Relaxed point defects in Al3SbTe3 (R3m)

Each is one defect in a periodic cell, named by the atoms that it adds and removes. Nearby atoms may have rearranged, and its site needn't be the most stable one. Unless it was free, the lattice is the bulk crystal's, which may come from another functional.

One Al vacancy (Al26Sb9Te27), relaxed in r2SCAN+rVV10:
62
Lattice="0 0 -10.3408 0 -14.6527 0 -12.6896 7.3263 0" pbc="T T T"
Al -1.99 -10.969 -10.3
Al -6.414 -10.916 -10.332
Al -8.475 -7.424 -10.323
Al -6.267 -3.601 -10.323
Al -2.213 -3.64 -10.332
Al -12.645 -0.119 -10.3
Al -4.202 -0.06 -10.33
Al -10.508 3.669 -10.33
Sb -8.376 -0.033 -8.084
Sb -12.62 7.271 -8.084
Te -10.437 -3.743 -7.773
Te -6.197 -11.043 -7.66
Te -2.18 -11.033 -7.721
Te -8.397 -7.197 -7.65
Te -6.425 -3.782 -7.65
Te -1.995 -3.764 -7.66
Te -12.684 0.078 -7.721
Te -4.182 0.16 -7.656
Te -10.689 3.542 -7.656
Sb -3.746 -7.606 -7.284
Al -0.034 -12.291 -7.034
Al -10.522 -1.152 -7.034
Al -6.354 -1.198 -6.898
Al -1.992 -1.191 -6.924
Al -8.425 2.321 -6.924
Al -10.6 6.102 -6.898
Al -6.23 -8.511 -6.757
Al -4.204 -5.002 -6.757
Te -2.448 -8.355 -4.761
Sb -4.237 -12.142 -4.615
Sb -8.462 -4.883 -4.606
Sb -0.063 -4.912 -4.615
Te -0.009 -12.064 -4.326
Te -10.707 -1.286 -4.326
Te -2.244 -1.276 -4.254
Te -8.477 2.581 -4.254
Te -6.236 -1.261 -4.218
Te -10.486 6.031 -4.218
Te -6.611 -8.616 -4.112
Te -4.304 -4.62 -4.112
Al -2.191 -13.357 -3.494
Al -10.527 -6.046 -3.479
Al -0.029 -2.552 -3.456
Al -8.487 -2.513 -3.479
Al -10.677 1.25 -3.494
Al -6.264 1.302 -3.456
Al -4.31 -9.79 -3.426
Al -6.456 -6.041 -3.376
Al -2.136 -6.025 -3.426
Sb -0.057 -9.736 -1.285
Sb -4.232 -2.416 -1.138
Sb -8.483 4.873 -1.138
Te -1.976 -13.507 -0.837
Te -10.7 -6.172 -0.804
Te -8.465 -2.3 -0.804
Te -0.01 -2.327 -0.775
Te -10.441 1.138 -0.837
Te -6.45 1.172 -0.775
Te -4.2 -9.615 -0.739
Te -6.215 -6.18 -0.693
Te -2.233 -6.208 -0.739
Al -10.707 -3.587 -0.088
